Relaxed structures from a DFT study of an O vacancy holding one H in amorphous InGaZnO4

They can include metastable forms and reference structures, such as a clean host or a free molecule. Learned potentials proposed many of the starting structures, and made any amorphous part.

A periodic cell (Ga24HIn24O95Zn24, charge -1), relaxed in HSE06:
168
Lattice="12.9318 0 0 0 12.9318 0 0 0 12.9318" pbc="T T T"
O 10.536 7.869 0.031
O 11.169 1.65 0.054
In 7.78 3.511 0.1
O 0.102 6.243 0.32
O 4.38 8.78 0.298
Zn 2.633 9.718 0.285
O 7.977 1.408 0.45
Zn 11.09 6.089 0.404
In 6.373 7.134 0.396
O 2.491 1.433 0.488
O 1.695 11.629 0.644
Ga 3.294 5.398 0.699
O 7.754 5.551 0.709
O 5.068 0.944 0.805
Ga 1.463 2.921 0.815
O 0.936 9.105 0.916
Ga 0.097 10.781 1.07
In 5.633 10.197 1.186
O 4.909 5.851 1.358
In 11.036 3.266 1.473
Ga 0.562 7.481 1.584
Ga 8.67 11.558 1.586
O 2.309 4.239 1.829
Zn 10.425 8.597 1.797
Zn 2.631 12.853 1.772
O 0.041 2.646 1.947
O 6.787 8.611 1.923
O 8.949 3.341 1.964
O 6.858 11.822 1.952
O 10.823 5.324 2.237
O 4.104 11.307 2.314
O 1.957 6.639 2.432
O 9.502 10.156 2.423
In 8.72 5.428 2.535
O 9.624 12.877 2.474
In 8.401 1.515 2.772
O 12.179 8.029 2.804
O 12.477 10.979 2.787
In 5.273 0.14 2.928
Zn 5.311 5.386 3.118
O 9.357 7.413 3.117
O 6.442 1.817 3.235
O 3.113 0.76 3.406
Ga 1.49 4.959 3.357
Zn 10.799 11.646 3.489
In 7.997 8.947 3.577
O 2.371 9.096 3.692
Ga 12.916 2.336 3.787
O 11.129 2.758 3.817
O 7.123 5.041 3.838
Ga 2.911 7.385 3.832
Zn 0.353 9.532 3.79
Ga 3.627 10.467 3.911
Zn 3.254 2.581 4.011
In 11.156 6.53 3.972
O 4.668 6.988 4.095
O 1.487 3.298 4.227
O 4.548 3.927 4.257
O 12.861 5.413 4.33
O 5.224 9.734 4.404
O 0.227 0.705 4.531
In 6.443 3.169 4.821
O 2.371 5.873 4.877
O 8.542 2.245 4.98
O 9.473 5.159 4.973
O 8.161 10.353 5.021
O 5.407 12.548 4.995
Ga 1.913 0.191 5.074
Ga 10.041 3.334 5.144
O 2.618 11.437 5.061
O 7.225 7.614 5.286
O 10.582 11.991 5.349
Ga 5.411 8.22 5.426
Ga 7.659 5.798 5.579
Zn 6.429 11.021 5.606
Zn 4.21 5.583 5.743
O 0.256 9.476 5.681
O 2.995 1.479 5.933
Ga 0.867 5.399 5.965
O 11.271 7.113 5.977
Zn 12.045 12.84 6.176
O 6.181 4.864 6.299
Ga 9.344 11.091 6.414
Zn 1.581 10.623 6.543
Zn 8.079 1.211 6.618
In 4.802 0.636 6.657
O 6.3 2.142 6.667
O 4.351 7.404 6.677
Ga 12.632 8.125 6.712
O 0.58 3.795 6.777
O 7.762 12.199 6.845
O 0.907 12.484 6.768
O 10.534 3.53 6.885
O 6.003 9.5 6.983
In 10.366 5.635 7.129
O 0.84 6.705 7.233
O 9.577 9.372 7.175
O 3.414 4.616 7.278
O 8.407 6.224 7.324
In 7.821 8.419 7.287
In 2.328 2.818 7.366
In 5.336 3.847 7.967
O 2.52 9.972 8.047
O 11.834 1.035 8.093
O 10.254 11.64 8.077
In 4.27 8.879 8.159
O 4.218 2.086 8.292
In 12.149 3.243 8.32
O 12.383 8.649 8.443
O 5.125 12.501 8.446
O 8.6 1.162 8.618
Zn 10.768 9.806 8.72
In 0.784 0.111 8.845
O 11.515 5.283 8.77
Zn 2.841 5.849 8.756
Ga 10.297 0.327 8.907
In 7.191 12.324 8.87
H 2.552 0.16 8.983
O 1.196 2.524 9.08
Zn 12.798 6.655 9.114
O 7.253 7.821 9.177
Zn 7.797 5.952 9.307
O 3.075 7.594 9.395
O 6.689 4.257 9.517
In 1.259 9.413 9.619
Ga 4.612 0.9 9.69
O 0.117 11.187 9.655
O 3.994 4.477 9.805
Zn 7.611 2.381 9.928
O 7.738 10.721 9.953
O 1.266 5.41 10.14
O 5.069 9.426 10.092
O 11.31 2.956 10.235
O 6.409 0.828 10.442
Ga 6.867 9.153 10.415
O 9.311 5.907 10.518
In 2.245 3.516 10.649
O 10.214 9.313 10.561
O 10.303 12.754 10.702
O 0.194 7.878 10.832
Ga 10.137 4.288 10.907
O 3.624 1.719 11.013
Ga 5.37 4.662 10.999
O 0.337 0.601 11.091
Zn 9.305 10.923 11.131
Zn 4.119 10.973 11.061
O 8.735 3.108 11.239
Zn 12.087 11.93 11.17
In 3.947 7.895 11.279
O 2.598 9.637 11.256
Zn 9.23 7.674 11.411
O 5.489 6.412 11.501
Ga 12.267 2.125 11.596
Ga 1.024 6.446 11.666
In 2.321 12.858 11.733
Zn 11.742 8.938 11.768
O 7.5 8.422 11.976
O 0.702 3.263 12.106
O 5.869 3.326 12.177
O 5.647 11.2 12.278
Zn 9.61 0.742 12.411
O 2.657 6.654 12.449
O 3.356 3.899 12.49
In 6.612 0.024 12.615
O 10.747 4.404 12.62
O 11.847 10.719 12.628
Ga 4.293 2.273 12.733
O 8.663 11.85 12.706

A periodic cell (Ga24HIn24O95Zn24, charge +1), relaxed in r2SCAN:
168
Lattice="12.9318 0 0 0 12.9318 0 0 0 12.9318" pbc="T T T"
O 10.536 7.872 0.033
O 11.148 1.661 0.068
In 7.753 3.499 0.124
O 4.624 8.622 0.138
In 6.377 7.168 0.326
Zn 2.747 8.938 0.252
Zn 11.1 6.096 0.378
O 0.118 6.283 0.425
O 7.984 1.4 0.484
O 2.535 1.526 0.527
O 1.61 11.888 0.51
Ga 3.322 5.412 0.639
O 7.765 5.567 0.65
O 5.042 0.931 0.822
Ga 1.43 2.965 0.811
O 1.083 9.146 1.036
Ga 0.214 10.815 1.044
In 5.607 10.184 1.192
O 4.938 5.852 1.287
In 11.025 3.287 1.489
Ga 8.692 11.563 1.575
Ga 0.534 7.533 1.69
Zn 2.697 12.817 1.745
O 2.331 4.273 1.767
Zn 10.423 8.625 1.783
O 0.04 2.669 1.949
O 6.797 8.618 1.919
O 6.864 11.804 1.931
O 8.943 3.368 1.969
O 10.823 5.35 2.202
O 4.078 11.293 2.32
O 1.991 6.684 2.44
O 9.535 10.18 2.438
In 8.718 5.475 2.492
O 9.668 12.87 2.463
In 8.448 1.515 2.784
O 12.582 11.039 2.769
In 5.31 0.127 2.913
O 12.165 8.113 2.868
Zn 5.391 5.419 3.022
O 9.361 7.442 3.109
O 6.469 1.806 3.222
Ga 1.509 4.974 3.305
O 3.118 0.765 3.367
Zn 10.864 11.646 3.459
In 7.99 8.971 3.57
Ga 12.927 2.361 3.794
O 11.131 2.753 3.818
O 7.14 5.056 3.813
O 2.376 9.105 3.792
Zn 0.385 9.625 3.849
Zn 3.292 2.599 3.917
Ga 2.906 7.391 3.897
In 11.14 6.552 3.964
Ga 3.633 10.485 3.953
O 4.593 3.926 4.121
O 4.672 6.937 4.122
O 1.526 3.309 4.196
O 12.84 5.377 4.24
O 5.235 9.719 4.389
O 0.271 0.732 4.568
In 6.474 3.162 4.8
O 2.353 5.851 4.869
Ga 2.009 0.265 4.967
O 8.553 2.264 4.977
O 9.498 5.203 4.954
O 5.386 12.509 4.982
Ga 10.045 3.37 5.135
O 8.196 10.333 5.061
O 2.597 11.477 5.084
O 7.199 7.619 5.28
O 10.669 11.971 5.338
Ga 5.384 8.202 5.428
Zn 4.266 5.401 5.518
Ga 7.664 5.807 5.554
Zn 6.468 11.031 5.584
O 0.268 9.584 5.749
O 3.07 1.538 5.856
Ga 0.78 5.401 5.892
O 11.429 7.063 5.983
Zn 12.112 12.882 6.143
O 6.17 4.873 6.258
Ga 9.413 11.088 6.403
Zn 8.097 1.23 6.607
Zn 1.571 10.746 6.61
In 4.822 0.624 6.655
O 6.302 2.148 6.67
O 4.178 7.515 6.674
Ga 12.698 8.171 6.73
O 0.561 3.817 6.774
O 7.796 12.21 6.821
O 10.494 3.565 6.886
O 0.985 12.636 6.913
O 6.02 9.521 6.953
O 3.459 4.623 7.138
In 10.358 5.683 7.139
O 9.665 9.337 7.143
O 0.972 6.721 7.178
In 7.863 8.437 7.244
In 2.334 2.844 7.287
O 8.393 6.232 7.3
Zn 2.88 6.378 7.843
O 11.716 1.085 8.026
In 5.327 3.853 7.961
In 4.278 9.1 8.107
O 2.545 10.207 8.138
O 10.272 11.618 8.096
O 4.178 2.04 8.285
In 12.103 3.268 8.279
O 12.452 8.637 8.478
O 5.105 12.489 8.485
O 8.577 1.181 8.602
O 11.57 5.327 8.733
Zn 10.775 9.77 8.724
In 7.202 12.318 8.846
In 0.55 0.209 8.882
Ga 10.237 0.327 8.897
O 1.258 2.343 9.024
O 7.278 7.807 9.13
Zn 12.868 6.65 9.165
O 2.968 7.668 9.228
Zn 7.776 5.937 9.295
O 6.747 4.211 9.494
Ga 4.729 0.964 9.703
O 4.051 4.395 9.72
In 1.294 9.414 9.656
O 0.202 11.25 9.746
Zn 7.67 2.413 9.916
O 7.736 10.716 9.944
O 5.104 9.367 10.06
O 11.272 2.979 10.182
O 1.124 5.416 10.263
Ga 6.915 9.12 10.371
O 6.469 0.835 10.454
In 2.248 3.649 10.538
O 9.314 5.92 10.489
O 10.226 9.325 10.558
H 3.017 12.027 10.645
O 10.27 12.762 10.7
Ga 10.128 4.317 10.905
O 0.201 7.928 10.902
O 0.185 0.669 11.03
O 3.615 1.558 11.046
Ga 5.371 4.566 10.966
In 4.016 7.696 11.02
Zn 4.117 10.763 11.131
Zn 9.286 10.909 11.136
Zn 12.011 11.91 11.208
O 8.773 3.09 11.287
O 2.655 9.501 11.303
O 5.56 6.331 11.394
Zn 9.256 7.66 11.399
Ga 12.179 2.249 11.611
Ga 0.975 6.468 11.743
In 2.07 0.195 11.822
Zn 11.735 8.951 11.782
O 7.548 8.44 11.947
O 0.765 3.203 12.051
O 5.88 3.231 12.145
O 5.488 11.279 12.313
Zn 9.582 0.778 12.385
O 3.421 3.965 12.372
O 2.666 6.77 12.467
In 6.611 0.032 12.628
O 10.923 4.394 12.553
Ga 4.285 2.284 12.741
O 11.882 10.695 12.667
O 8.631 11.845 12.687

A periodic cell (Ga24HIn24O95Zn24, charge +1), relaxed in HSE06:
168
Lattice="12.9318 0 0 0 12.9318 0 0 0 12.9318" pbc="T T T"
O 10.532 7.874 0.035
O 11.135 1.679 0.051
In 7.742 3.5 0.125
O 4.635 8.63 0.131
Zn 2.748 8.936 0.234
In 6.366 7.168 0.327
Zn 11.118 6.105 0.401
O 0.122 6.334 0.416
O 7.964 1.405 0.481
O 2.526 1.543 0.511
O 1.63 11.909 0.514
Ga 3.325 5.411 0.624
O 7.735 5.556 0.676
O 5.017 0.928 0.839
Ga 1.419 2.976 0.8
O 1.109 9.167 1.067
Ga 0.24 10.834 1.052
In 5.606 10.184 1.192
O 4.922 5.867 1.295
In 11.019 3.291 1.48
Ga 8.675 11.564 1.581
O 2.297 4.303 1.743
Ga 0.541 7.557 1.7
Zn 2.776 12.839 1.71
Zn 10.418 8.625 1.79
O 0.027 2.666 1.93
O 6.793 8.627 1.92
O 6.852 11.803 1.932
O 8.944 3.364 1.958
O 10.814 5.347 2.216
O 4.096 11.286 2.34
O 9.516 10.18 2.431
In 8.718 5.47 2.492
O 1.972 6.695 2.467
O 9.645 12.875 2.46
In 8.448 1.524 2.777
O 12.576 11.038 2.766
In 5.326 0.109 2.946
O 12.157 8.111 2.865
Zn 5.396 5.419 3.023
O 9.353 7.434 3.111
O 6.483 1.779 3.247
Ga 1.495 4.983 3.299
O 3.145 0.77 3.369
Zn 10.853 11.648 3.448
In 7.991 8.963 3.566
Ga 12.923 2.347 3.77
O 11.134 2.748 3.808
O 7.149 5.046 3.812
O 2.38 9.094 3.816
Zn 3.284 2.607 3.931
Ga 2.904 7.381 3.914
Zn 0.385 9.633 3.857
In 11.141 6.555 3.962
Ga 3.627 10.476 3.963
O 4.612 3.912 4.118
O 4.668 6.926 4.132
O 1.513 3.309 4.163
O 12.838 5.386 4.252
O 5.22 9.71 4.413
O 0.288 0.734 4.562
In 6.484 3.158 4.797
Ga 2.026 0.27 4.941
O 9.5 5.199 4.95
O 2.357 5.829 4.867
O 8.56 2.265 4.974
O 5.387 12.5 5.006
Ga 10.05 3.368 5.122
O 8.19 10.317 5.055
O 2.589 11.482 5.077
O 7.196 7.606 5.284
O 10.664 11.96 5.333
Ga 5.385 8.191 5.433
Zn 4.273 5.379 5.513
Ga 7.669 5.798 5.552
Zn 6.463 11.008 5.599
O 0.271 9.582 5.755
O 3.063 1.532 5.872
Ga 0.793 5.377 5.89
O 11.408 7.086 5.97
Zn 12.121 12.858 6.129
O 6.183 4.855 6.258
Ga 9.409 11.081 6.401
Zn 8.089 1.218 6.602
Zn 1.574 10.756 6.615
In 4.824 0.633 6.655
O 6.301 2.142 6.653
O 4.173 7.513 6.669
Ga 12.698 8.165 6.721
O 0.584 3.805 6.786
O 7.803 12.197 6.832
O 10.518 3.574 6.862
O 0.968 12.632 6.932
O 6.018 9.49 6.965
O 3.471 4.612 7.142
In 10.369 5.683 7.11
O 0.969 6.715 7.153
In 7.859 8.418 7.237
O 9.636 9.343 7.154
In 2.348 2.838 7.309
O 8.41 6.223 7.29
Zn 2.875 6.386 7.819
In 5.328 3.852 7.959
O 11.708 1.102 8.057
In 4.276 9.077 8.11
O 2.549 10.173 8.131
O 10.291 11.616 8.084
O 4.197 2.042 8.281
In 12.097 3.277 8.271
O 12.463 8.638 8.468
O 5.116 12.507 8.477
O 8.572 1.162 8.609
O 11.59 5.337 8.682
Zn 10.769 9.758 8.72
In 7.195 12.317 8.846
In 0.535 0.224 8.883
Ga 10.234 0.312 8.897
O 1.271 2.347 9.033
O 7.295 7.801 9.122
Zn 12.869 6.658 9.159
O 2.996 7.648 9.23
Zn 7.797 5.928 9.287
O 6.732 4.21 9.487
Ga 4.735 0.969 9.703
O 4.041 4.363 9.726
In 1.296 9.433 9.656
O 0.232 11.27 9.752
Zn 7.668 2.405 9.924
O 7.714 10.722 9.948
O 5.111 9.353 10.052
O 11.282 3.019 10.185
O 1.12 5.437 10.279
Ga 6.92 9.108 10.357
O 6.465 0.831 10.459
In 2.229 3.674 10.544
O 9.332 5.92 10.484
O 10.222 9.338 10.563
H 2.996 12.034 10.64
O 10.273 12.751 10.699
Ga 10.122 4.321 10.929
O 0.209 7.96 10.897
O 0.191 0.68 11.029
Ga 5.361 4.559 10.962
In 4.022 7.696 11.017
O 3.625 1.535 11.052
Zn 4.133 10.752 11.129
Zn 9.268 10.922 11.129
Zn 12.021 11.914 11.206
O 8.755 3.116 11.291
O 2.667 9.492 11.288
O 5.536 6.318 11.406
Zn 9.258 7.664 11.401
Ga 12.177 2.252 11.6
Ga 0.981 6.508 11.74
In 2.063 0.198 11.819
Zn 11.726 8.963 11.791
O 7.533 8.416 11.933
O 0.756 3.209 12.044
O 5.868 3.239 12.158
O 5.476 11.294 12.335
Zn 9.58 0.757 12.409
O 3.413 3.962 12.369
O 2.671 6.78 12.467
In 6.591 0.04 12.649
O 10.91 4.409 12.572
Ga 4.276 2.279 12.733
O 11.92 10.704 12.669
O 8.619 11.852 12.697

A periodic cell (Ga24HIn24O95Zn24, charge +1), relaxed in r2SCAN:
168
Lattice="12.9318 0 0 0 12.9318 0 0 0 12.9318" pbc="T T T"
O 11.181 1.699 0.104
In 7.811 3.447 0.084
O 10.584 7.943 0.051
In 6.592 7.059 0.299
Zn 11.127 6.138 0.374
O 0.121 6.492 0.444
O 2.534 1.43 0.478
O 8.041 1.376 0.456
O 1.579 11.827 0.597
Ga 3.417 5.305 0.662
O 7.865 5.485 0.667
O 5.117 0.816 0.814
Ga 1.519 2.932 0.791
In 5.483 10.134 1.119
O 0.985 9.331 1.199
Ga 0.039 10.974 1.198
O 4.967 5.955 1.29
In 11.078 3.322 1.477
Ga 8.627 11.491 1.586
O 2.369 4.27 1.797
Ga 0.559 7.666 1.761
O 6.636 8.544 1.832
Zn 10.367 8.579 1.842
Zn 2.659 12.835 1.785
O 0.111 2.72 1.94
O 8.984 3.336 1.955
O 6.826 11.653 1.997
O 10.855 5.374 2.199
O 4.048 11.25 2.281
In 8.748 5.393 2.549
O 1.942 6.703 2.496
O 9.42 10.108 2.493
O 9.611 12.811 2.453
In 8.434 1.492 2.742
In 5.325 0.073 2.885
O 12.116 8.123 2.93
O 12.467 11.088 2.931
Zn 5.358 5.451 3.043
O 6.449 1.798 3.15
O 9.28 7.403 3.118
Ga 1.474 4.978 3.288
O 3.118 0.728 3.418
In 7.845 8.921 3.546
Zn 10.728 11.641 3.542
O 11.147 2.724 3.747
Ga 0.022 2.356 3.764
O 7.101 5.016 3.801
O 2.353 9.094 3.891
Zn 0.313 9.597 3.875
Ga 3.68 10.422 3.911
Zn 3.247 2.547 3.985
In 11.132 6.537 3.99
Ga 2.864 7.373 3.967
O 4.559 3.892 4.095
O 1.515 3.34 4.238
O 4.627 6.9 4.209
O 12.815 5.336 4.294
O 5.292 9.642 4.346
O 0.273 0.739 4.52
In 6.434 3.111 4.753
O 8.531 2.228 4.906
O 9.472 5.137 4.901
O 2.341 5.8 4.892
O 5.48 12.494 4.94
Ga 10.036 3.303 5.048
Ga 1.961 0.169 5.056
O 2.788 11.447 5.113
O 8.197 10.099 5.215
O 7.143 7.56 5.269
O 10.572 12.019 5.395
Zn 4.201 5.286 5.522
Ga 7.605 5.763 5.538
Ga 5.349 8.178 5.497
Zn 6.49 10.993 5.58
O 0.241 9.402 5.766
Ga 0.838 5.189 5.898
O 3.042 1.466 5.961
O 11.315 7.02 6.027
Zn 12.061 0.017 6.094
O 6.11 4.849 6.242
Zn 1.639 10.535 6.411
Ga 9.411 11.071 6.472
In 4.851 0.565 6.622
Zn 8.11 1.23 6.558
O 6.283 2.13 6.632
O 0.893 12.358 6.614
O 4.068 7.599 6.745
O 7.787 12.209 6.738
O 10.484 3.448 6.8
O 0.6 3.636 6.835
Ga 12.637 8.039 6.776
O 6.015 9.485 6.95
In 10.295 5.546 7.082
In 7.97 8.465 7.138
O 3.422 4.616 7.217
O 0.929 6.555 7.179
O 9.809 9.353 7.233
O 8.369 6.189 7.252
In 2.394 2.754 7.484
Zn 2.85 6.473 7.877
O 11.865 0.993 7.997
In 5.33 3.869 7.964
In 4.286 9.187 8.14
O 2.527 10.272 8.082
In 12.037 3.136 8.246
O 10.023 11.669 8.218
O 4.26 2.071 8.416
O 5.236 12.431 8.415
O 8.666 1.25 8.515
O 12.519 8.426 8.588
O 11.44 5.159 8.721
In 0.967 12.737 8.679
Zn 10.942 9.925 8.798
In 7.395 12.305 8.794
Ga 10.339 0.399 8.901
Zn 12.761 6.487 8.986
O 7.374 7.836 9.048
O 1.31 2.91 9.337
Zn 7.83 5.967 9.274
O 2.89 7.795 9.372
O 6.757 4.234 9.465
O 12.729 11.084 9.505
In 1.272 9.519 9.584
Ga 4.85 0.83 9.674
H 1.273 2.04 9.78
O 4.038 4.628 9.822
Zn 7.761 2.401 9.86
O 7.736 10.704 9.973
O 5.13 9.225 10.079
O 11.28 2.916 10.196
Ga 6.981 9.08 10.33
O 6.618 0.79 10.394
O 0.835 5.765 10.396
O 9.369 5.978 10.466
O 10.33 9.368 10.606
O 10.246 12.812 10.702
In 2.207 4.247 10.787
Ga 10.198 4.359 10.856
Ga 5.481 4.522 10.948
O 0.212 0.712 11.072
In 4.079 7.56 11.089
O 2.469 10.91 11.054
Zn 9.312 10.944 11.108
Zn 12.023 12.013 11.118
O 3.821 1.004 11.156
O 8.77 3.215 11.209
Zn 4.34 10.619 11.219
Zn 9.378 7.718 11.345
O 5.689 6.291 11.449
O 0.699 8.632 11.428
Ga 12.234 2.272 11.645
In 2.041 12.928 11.745
Ga 0.979 6.854 11.826
O 7.607 8.401 11.916
Zn 11.769 9.165 11.932
O 5.91 3.144 12.101
O 0.76 3.335 12.105
O 2.734 6.377 12.242
O 5.761 11.18 12.259
In 6.693 0.03 12.542
Zn 9.694 0.675 12.487
O 3.463 3.78 12.461
O 10.943 4.446 12.534
Ga 4.306 2.09 12.693
O 4.046 9.036 12.701
O 11.816 10.953 12.727
O 8.679 11.821 12.711
Zn 2.219 9.793 12.75

A periodic cell (Ga24HIn24O95Zn24, charge +1), relaxed in HSE06:
168
Lattice="12.9318 0 0 0 12.9318 0 0 0 12.9318" pbc="T T T"
O 10.588 7.942 0.045
O 11.177 1.716 0.092
In 7.806 3.454 0.087
In 6.57 7.056 0.305
Zn 11.131 6.142 0.402
O 0.124 6.468 0.441
O 2.532 1.447 0.487
O 8.04 1.387 0.455
O 1.608 11.834 0.604
Ga 3.403 5.312 0.654
O 7.829 5.481 0.692
O 5.119 0.843 0.837
Ga 1.505 2.936 0.796
In 5.51 10.151 1.136
O 0.971 9.326 1.163
Ga 0.048 10.986 1.154
O 4.949 5.956 1.297
In 11.074 3.318 1.478
Ga 8.632 11.503 1.597
Ga 0.562 7.663 1.736
O 2.345 4.284 1.791
O 6.632 8.548 1.836
Zn 10.359 8.583 1.835
Zn 2.677 12.859 1.79
O 0.099 2.697 1.942
O 8.98 3.337 1.954
O 6.832 11.679 2.006
O 10.841 5.365 2.215
O 4.067 11.253 2.289
O 1.921 6.704 2.509
O 9.386 10.093 2.464
O 9.6 12.822 2.48
In 8.741 5.389 2.552
In 8.426 1.503 2.734
In 5.328 0.071 2.908
O 12.116 8.111 2.903
O 12.464 11.089 2.883
Zn 5.351 5.456 3.047
O 9.276 7.396 3.114
O 6.459 1.776 3.181
Ga 1.457 4.979 3.288
O 3.126 0.731 3.438
In 7.864 8.92 3.54
Zn 10.797 11.75 3.569
O 11.143 2.727 3.743
Ga 0.009 2.33 3.766
O 7.094 5.017 3.801
Zn 0.293 9.593 3.843
O 2.347 9.084 3.868
Ga 3.662 10.419 3.902
Zn 3.228 2.554 3.99
In 11.129 6.539 3.973
Ga 2.853 7.366 3.969
O 4.567 3.877 4.095
O 1.491 3.338 4.23
O 4.611 6.895 4.232
O 12.809 5.344 4.298
O 5.262 9.649 4.362
O 0.265 0.736 4.566
In 6.444 3.117 4.75
O 8.531 2.232 4.905
O 9.452 5.149 4.877
O 2.336 5.787 4.887
Ga 10.025 3.319 5.03
O 5.459 12.495 4.963
Ga 1.954 0.178 5.086
O 2.74 11.44 5.079
O 8.186 10.103 5.198
O 7.126 7.568 5.277
O 10.636 11.992 5.434
Zn 4.199 5.264 5.508
Ga 7.599 5.772 5.532
Ga 5.335 8.192 5.5
Zn 6.489 10.995 5.583
O 0.234 9.379 5.739
Ga 0.832 5.182 5.892
O 3.035 1.477 5.986
O 11.307 7.027 5.998
Zn 12.08 0.036 6.247
O 6.116 4.844 6.241
Zn 1.602 10.529 6.372
Ga 9.424 11.062 6.467
In 4.853 0.597 6.62
Zn 8.103 1.222 6.559
O 6.284 2.138 6.617
O 4.028 7.67 6.743
O 0.955 12.39 6.688
O 10.479 3.504 6.767
Ga 12.629 8.025 6.757
O 7.802 12.195 6.755
O 0.621 3.659 6.87
O 6.004 9.489 6.964
In 10.291 5.572 7.059
In 7.95 8.466 7.132
O 3.442 4.634 7.224
O 8.37 6.195 7.24
O 0.932 6.562 7.155
O 9.779 9.339 7.22
In 2.407 2.781 7.491
Zn 2.848 6.502 7.85
O 11.716 1.088 7.93
In 5.338 3.881 7.962
In 4.276 9.222 8.147
O 2.493 10.303 8.096
In 12.001 3.144 8.228
O 10.065 11.64 8.21
O 4.272 2.093 8.405
O 5.22 12.457 8.406
O 8.619 1.213 8.535
O 12.509 8.397 8.564
O 11.452 5.173 8.666
In 1.488 12.44 8.72
Zn 10.928 9.891 8.785
In 7.353 12.307 8.797
Ga 10.317 0.381 8.881
Zn 12.791 6.451 8.974
O 7.381 7.841 9.04
O 1.316 2.798 9.323
Zn 7.846 5.97 9.269
O 2.895 7.823 9.373
O 6.735 4.246 9.467
O 12.855 11.06 9.477
In 1.255 9.423 9.596
Ga 4.816 0.844 9.677
H 1.207 1.924 9.744
O 4.014 4.585 9.834
Zn 7.734 2.386 9.878
O 7.72 10.72 9.977
O 5.133 9.227 10.07
O 11.304 2.974 10.211
Ga 6.987 9.08 10.32
O 6.578 0.79 10.407
O 0.903 5.73 10.369
O 9.381 5.969 10.463
O 10.318 9.375 10.6
O 10.276 12.809 10.685
In 2.193 4.151 10.764
Ga 10.18 4.35 10.89
Ga 5.459 4.53 10.951
Zn 12.091 12.026 11.01
O 0.255 0.736 11.079
In 4.068 7.58 11.103
O 2.493 10.886 11.084
Zn 9.317 10.972 11.096
O 3.825 1.027 11.181
O 8.748 3.217 11.213
Zn 4.369 10.61 11.24
Zn 9.376 7.719 11.35
O 0.658 8.558 11.403
O 5.651 6.297 11.458
Ga 12.242 2.259 11.634
In 2.058 12.928 11.75
Ga 0.983 6.801 11.82
O 7.586 8.374 11.903
Zn 11.765 9.174 11.922
O 5.899 3.177 12.127
O 0.742 3.348 12.118
O 2.74 6.437 12.282
O 5.764 11.208 12.295
Zn 9.709 0.664 12.484
O 3.443 3.788 12.463
In 6.686 0.05 12.567
O 10.893 4.455 12.571
Ga 4.303 2.108 12.71
O 4.085 9.044 12.713
O 11.868 10.979 12.658
O 8.686 11.838 12.723
Zn 2.264 9.81 12.787
